Relaxed crystal structures

Ag2TaSbO6 (Fmmm), relaxed in r2SCAN+rVV10:
{"group": "Fmmm", "cell": {"a": 6.198, "b": 7.626, "c": 13.36}, "sites": [["Ag", "8d", 0.25, 0, 0.25], ["Ta", "4a", 0, 0, 0], ["Sb", "4b", 0, 0, 0.5], ["O", "8h", 0, 0.2496, 0], ["O", "16n", 0.2484, 0, 0.4035]]}

Ag2TaSbO6 (Imma), relaxed in r2SCAN+rVV10:
{"group": "Imma", "cell": {"a": 7.29, "b": 7.307, "c": 10.336}, "sites": [["Ag", "4b", 0, 0, 0.5], ["Ag", "4d", 0.25, 0.25, 0.75], ["Ta", "4a", 0, 0, 0], ["Sb", "4c", 0.25, 0.25, 0.25], ["O", "4e", 0, 0.25, 0.9351], ["O", "4e", 0, 0.25, 0.328], ["O", "16j", 0.195, 0.0534, 0.1269]]}

Ag2TaSbO6 (R3), relaxed in r2SCAN+rVV10:
{"group": "R3", "cell": {"a": 5.369, "c": 16.229}, "sites": [["Ag", "3a", 0, 0, 0.36], ["Ag", "3a", 0, 0, 0.6341], ["Ta", "3a", 0, 0, 0.1568], ["Sb", "3a", 0, 0, 0.8394], ["O", "9b", 0.3236, 0.0555, 0.2345], ["O", "9b", 0.6771, 0.9488, 0.7644]]}

Ag2TaSbO6 (C2/m), relaxed in r2SCAN+rVV10:
{"group": "C2/m", "cell": {"a": 9.493, "b": 5.564, "c": 5.493, "beta": 125.32}, "sites": [["Ag", "4i", 0.2508, 0, 0.7553], ["Ta", "2a", 0, 0, 0], ["Sb", "2d", 0, 0.5, 0.5], ["O", "4i", 0.2506, 0, 0.3279], ["O", "8j", 0.0399, 0.2505, 0.7893]]}

Ag2TaSbO6 (P23), relaxed in r2SCAN+rVV10:
{"group": "P23", "cell": {"a": 9.376}, "sites": [["Ag", "4e", 0.3026, 0.3026, 0.3026], ["Ag", "4e", 0.8439, 0.8439, 0.8439], ["Ag", "4e", 0.6652, 0.6652, 0.6652], ["Sb", "6g", 0.1615, 0, 0.5], ["Ta", "6h", 0.338, 0.5, 0], ["O", "6f", 0.3612, 0, 0], ["O", "6i", 0.1358, 0.5, 0.5], ["O", "12j", 0.2889, -0.0041, 0.3354], ["O", "12j", 0.2129, 0.4993, 0.1703]]}

Ag2TaSbO6 (P21/c), relaxed in r2SCAN+rVV10:
{"group": "P2_1/c", "cell": {"a": 7.805, "b": 5.496, "c": 5.534, "beta": 89.35}, "sites": [["Ag", "4e", 0.2468, 1.0011, 0.0049], ["Ta", "2c", 0, 0.5, 0], ["Sb", "2d", 0.5, 0.5, 0], ["O", "4e", 0.2513, 0.0622, 0.4994], ["O", "4e", 0.0276, 0.7819, 0.2179], ["O", "4e", 0.4648, 0.704, 0.2957]]}

Ag2TaSbO6 (Pmn21), relaxed in r2SCAN+rVV10:
{"group": "Pmn2_1", "cell": {"a": 7.296, "b": 7.271, "c": 10.29}, "sites": [["Ag", "2a", 0, 0.0286, 0], ["Ag", "2a", 0, 0.4524, 0.0045], ["Ag", "4b", 0.2114, 0.2435, 0.2114], ["Ta", "2a", 0, 0.0253, 0.4709], ["Ta", "2a", 0, 0.5284, 0.4963], ["Sb", "4b", 0.2489, 0.7493, 0.2332], ["O", "2a", 0, 0.219, 0.8055], ["O", "2a", 0, 0.2859, 0.4217], ["O", "2a", 0, 0.7144, 0.1615], ["O", "2a", 0, 0.7875, 0.5527], ["O", "4b", 0.1851, 0.9723, 0.3341], ["O", "4b", 0.1879, 0.4748, 0.6335], ["O", "4b", 0.2048, 0.5897, 0.3823], ["O", "4b", 0.2087, 0.085, 0.5865]]}

Ag2TaSbO6 (P21), relaxed in r2SCAN+rVV10:
{"group": "P2_1", "cell": {"a": 7.245, "b": 10.268, "c": 7.319, "beta": 90.04}, "sites": [["Ag", "2a", 0.0374, 0, 0.242], ["Ag", "2a", 0.2432, 0.2154, 0.0324], ["Ag", "2a", 0.2514, 0.2115, 0.4592], ["Ag", "2a", 0.452, 0.0046, 0.249], ["Ta", "2a", 0.0308, 0.4686, 0.25], ["Ta", "2a", 0.249, 0.7306, 0.5037], ["Sb", "2a", 0.2531, 0.7329, 0.0012], ["Sb", "2a", 0.467, 0.9958, 0.7517], ["O", "2a", 0.0259, 0.8262, 0.5757], ["O", "2a", 0.0284, 0.8329, 0.9377], ["O", "2a", 0.0915, 0.5774, 0.4605], ["O", "2a", 0.093, 0.5813, 0.0383], ["O", "2a", 0.2096, 0.0538, 0.7518], ["O", "2a", 0.2154, 0.7952, 0.2515], ["O", "2a", 0.2911, 0.4136, 0.2495], ["O", "2a", 0.2946, 0.6711, 0.7524], ["O", "2a", 0.4041, 0.8844, 0.5426], ["O", "2a", 0.4139, 0.8851, 0.968], ["O", "2a", 0.4762, 0.63, 0.4348], ["O", "2a", 0.4821, 0.6323, 0.0612]]}

Ag2TaSbO6 (Pbca), relaxed in r2SCAN+rVV10:
{"group": "Pbca", "cell": {"a": 5.381, "b": 11.655, "c": 16.211}, "sites": [["Ag", "8c", 0.0342, 0.0198, 0.1082], ["Ag", "8c", 0.0957, 0.0026, 0.2996], ["Ta", "8c", 0.0104, 0.1412, 0.5038], ["Sb", "8c", 0.2104, 0.743, 0.6991], ["O", "8c", 0.0205, 0.6644, 0.2845], ["O", "8c", 0.1037, 0.1517, 0.7871], ["O", "8c", 0.099, 0.6479, 0.1149], ["O", "8c", 0.1585, 0.1356, 0.6169], ["O", "8c", 0.2066, 0.5116, 0.9709], ["O", "8c", 0.1909, 0.7316, 0.4717]]}

Ag2TaSbO6 (Pbca), relaxed in r2SCAN+rVV10:
{"group": "Pbca", "cell": {"a": 5.352, "b": 11.413, "c": 16.599}, "sites": [["Ag", "8c", 0.0357, 0.0318, 0.1075], ["Ag", "8c", 0.1058, 0.0013, 0.3064], ["Sb", "8c", 0.0417, 0.1403, 0.5019], ["Ta", "8c", 0.1928, 0.7408, 0.6963], ["O", "8c", -0.0113, 0.6629, 0.2782], ["O", "8c", 0.1111, 0.1481, 0.7814], ["O", "8c", 0.082, 0.6537, 0.1113], ["O", "8c", 0.1754, 0.1352, 0.6142], ["O", "8c", 0.2149, 0.5146, 0.9747], ["O", "8c", 0.1606, 0.7256, 0.4651]]}
